Relaxed surfaces of Zn4TeSe3 (Pmm2)

Miller indices refer to the conventional cell with roughly a = 4.1 Å, b = 8.1 Å, c = 5.7 Å. A slab's termination, or an adsorbate's site, needn't be the most stable one. Unless it was free, the lattice is the bulk crystal's, which may come from another functional.

A (010) slab (12 Se, 4 Te and 16 Zn atoms), relaxed in r2SCAN+rVV10:
32
Lattice="4.0715 0 0 0 11.4723 0 0 0 30.545" pbc="T T F"
Te 2.036 9.76 6.852
Zn 0 10.945 7.697
Se 0 6.932 9.059
Zn 2.036 8.261 9.076
Se 0 1.332 9.253
Zn 2.036 2.484 9.774
Zn 0 5.749 11.099
Se 2.036 9.897 11.081
Se 2.036 4.287 11.262
Zn 0 11.234 11.306
Zn 2.036 8.486 13.062
Se 0 1.35 13.182
Zn 2.036 2.753 13.185
Se 0 7.102 13.161
Zn 0 5.829 15.242
Te 2.036 9.963 15.227
Zn 0 0.093 15.303
Te 2.036 4.227 15.318
Se 0 1.365 17.384
Se 0 7.086 17.364
Zn 2.036 8.489 17.36
Zn 2.036 2.749 17.483
Zn 0 5.497 19.239
Se 2.036 10.023 19.283
Zn 0 0.013 19.446
Se 2.036 4.161 19.464
Zn 2.036 8.22 20.771
Se 0 7.069 21.292
Se 0 1.196 21.486
Zn 2.036 2.525 21.469
Zn 0 5.209 22.848
Te 2.036 4.023 23.693

A (010) slab with CO added as an adsorbate (1 C, 1 O, 24 Se, 8 Te and 32 Zn atoms), relaxed in r2SCAN+rVV10 with the first 36 atoms held:
66
Lattice="8.1429 0 0 0 11.4723 0 0 0 30.545" pbc="T T F"
Te 2.036 9.76 5.602
Te 6.107 9.76 5.602
Zn 0 10.945 6.447
Zn 4.071 10.945 6.447
Se 0 6.932 7.809
Se 4.071 6.932 7.809
Zn 2.036 8.261 7.826
Zn 6.107 8.261 7.826
Se 0 1.332 8.003
Se 4.071 1.332 8.003
Zn 2.036 2.484 8.524
Zn 6.107 2.484 8.524
Zn 0 5.749 9.849
Zn 4.071 5.749 9.849
Se 2.036 9.897 9.831
Se 6.107 9.897 9.831
Se 2.036 4.287 10.012
Se 6.107 4.287 10.012
Zn 0 11.234 10.056
Zn 4.071 11.234 10.056
Zn 2.036 8.486 11.812
Zn 6.107 8.486 11.812
Se 0 1.35 11.931
Se 4.071 1.35 11.931
Zn 2.036 2.753 11.935
Zn 6.107 2.753 11.935
Se 0 7.102 11.911
Se 4.071 7.102 11.911
Zn 0 5.829 13.992
Zn 4.071 5.829 13.992
Te 2.036 9.963 13.977
Te 6.107 9.963 13.977
Zn 0 0.093 14.053
Zn 4.071 0.093 14.053
Te 2.036 4.227 14.068
Te 6.107 4.227 14.068
Se 4.077 1.374 16.131
Se 8.139 1.374 16.132
Se 4.078 7.085 16.11
Se 8.138 7.085 16.111
Zn 2.036 8.468 16.107
Zn 6.108 8.497 16.116
Zn 2.036 2.747 16.228
Zn 6.108 2.765 16.239
Zn 0.014 5.517 17.997
Zn 4.06 5.517 17.997
Se 2.037 10.011 18.002
Se 6.108 10.029 18.042
Zn 0.021 0.003 18.176
Zn 4.053 0.003 18.176
Se 2.037 4.159 18.213
Se 6.109 4.176 18.226
Zn 6.108 8.213 19.528
Zn 2.036 8.492 19.817
Se 0.025 7.105 20.026
Se 4.048 7.104 20.023
Se 0.011 1.181 20.233
Se 4.064 1.181 20.233
Zn 2.038 2.542 20.215
Zn 6.109 2.519 20.212
Zn 4.082 5.251 21.578
Zn 8.136 5.25 21.579
C 2.037 9.662 21.61
Te 6.109 4.037 22.42
Te 2.038 4.065 22.427
O 2.038 10.174 22.607

A (010) slab with CO added as an adsorbate (1 C, 1 O, 24 Se, 8 Te and 32 Zn atoms), relaxed in r2SCAN+rVV10 with the first 36 atoms held:
66
Lattice="8.1429 0 0 0 11.4723 0 0 0 30.545" pbc="T T F"
Te 2.036 9.76 5.602
Te 6.107 9.76 5.602
Zn 0 10.945 6.447
Zn 4.071 10.945 6.447
Se 0 6.932 7.809
Se 4.071 6.932 7.809
Zn 2.036 8.261 7.826
Zn 6.107 8.261 7.826
Se 0 1.332 8.003
Se 4.071 1.332 8.003
Zn 2.036 2.484 8.524
Zn 6.107 2.484 8.524
Zn 0 5.749 9.849
Zn 4.071 5.749 9.849
Se 2.036 9.897 9.831
Se 6.107 9.897 9.831
Se 2.036 4.287 10.012
Se 6.107 4.287 10.012
Zn 0 11.234 10.056
Zn 4.071 11.234 10.056
Zn 2.036 8.486 11.812
Zn 6.107 8.486 11.812
Se 0 1.35 11.931
Se 4.071 1.35 11.931
Zn 2.036 2.753 11.935
Zn 6.107 2.753 11.935
Se 0 7.102 11.911
Se 4.071 7.102 11.911
Zn 0 5.829 13.992
Zn 4.071 5.829 13.992
Te 2.036 9.963 13.977
Te 6.107 9.963 13.977
Zn 0 0.093 14.053
Zn 4.071 0.093 14.053
Te 2.036 4.227 14.068
Te 6.107 4.227 14.068
Se 4.07 1.363 16.135
Se 8.142 1.365 16.134
Se 4.07 7.087 16.117
Se 8.142 7.085 16.114
Zn 2.033 8.489 16.11
Zn 6.107 8.489 16.11
Zn 2.037 2.746 16.229
Zn 6.104 2.746 16.229
Zn 4.07 5.505 17.999
Zn 8.141 5.489 17.993
Se 2.038 10.026 18.033
Se 6.101 10.027 18.033
Zn 4.069 0.021 18.208
Zn 8.141 0.009 18.196
Se 2.036 4.164 18.207
Se 6.103 4.164 18.207
Zn 2.027 8.219 19.516
Zn 6.11 8.219 19.516
Se 8.14 7.051 20.014
Se 4.069 7.075 20.061
Se 4.069 1.225 20.239
Se 8.141 1.195 20.235
Zn 2.018 2.545 20.2
Zn 6.12 2.546 20.2
Zn 4.069 5.216 21.634
Zn 8.14 5.472 21.892
Te 2.017 4.025 22.43
Te 6.122 4.025 22.43
C 0.014 6.766 23.596
O 0.036 7.153 24.655

A (010) slab (24 Se, 8 Te and 32 Zn atoms), relaxed in r2SCAN+rVV10 with the first 36 atoms held:
64
Lattice="8.1429 0 0 0 11.4723 0 0 0 30.545" pbc="T T F"
Te 2.036 9.76 5.602
Te 6.107 9.76 5.602
Zn 0 10.945 6.447
Zn 4.071 10.945 6.447
Se 0 6.932 7.809
Se 4.071 6.932 7.809
Zn 2.036 8.261 7.826
Zn 6.107 8.261 7.826
Se 0 1.332 8.003
Se 4.071 1.332 8.003
Zn 2.036 2.484 8.524
Zn 6.107 2.484 8.524
Zn 0 5.749 9.849
Zn 4.071 5.749 9.849
Se 2.036 9.897 9.831
Se 6.107 9.897 9.831
Se 2.036 4.287 10.012
Se 6.107 4.287 10.012
Zn 0 11.234 10.056
Zn 4.071 11.234 10.056
Zn 2.036 8.486 11.812
Zn 6.107 8.486 11.812
Se 0 1.35 11.931
Se 4.071 1.35 11.931
Zn 2.036 2.753 11.935
Zn 6.107 2.753 11.935
Se 0 7.102 11.911
Se 4.071 7.102 11.911
Zn 0 5.829 13.992
Zn 4.071 5.829 13.992
Te 2.036 9.963 13.977
Te 6.107 9.963 13.977
Zn 0 0.093 14.053
Zn 4.071 0.093 14.053
Te 2.036 4.227 14.068
Te 6.107 4.227 14.068
Se 0.001 1.365 16.134
Se 4.071 1.365 16.134
Se 0 7.087 16.113
Se 4.071 7.087 16.112
Zn 2.036 8.491 16.11
Zn 6.107 8.49 16.109
Zn 2.036 2.749 16.232
Zn 6.107 2.746 16.23
Zn 4.073 5.499 17.99
Zn 8.141 5.499 17.99
Se 2.035 10.023 18.036
Se 6.107 10.024 18.034
Zn 0 0.013 18.2
Zn 4.071 0.013 18.2
Se 2.036 4.163 18.213
Se 6.107 4.161 18.212
Zn 2.035 8.216 19.521
Zn 6.108 8.223 19.525
Se 4.072 7.068 20.043
Se 8.142 7.067 20.044
Se 0 1.202 20.237
Se 4.071 1.201 20.237
Zn 2.036 2.532 20.223
Zn 6.107 2.533 20.223
Zn 4.071 5.215 21.608
Zn 8.141 5.212 21.608
Te 2.036 4.027 22.45
Te 6.105 4.026 22.451
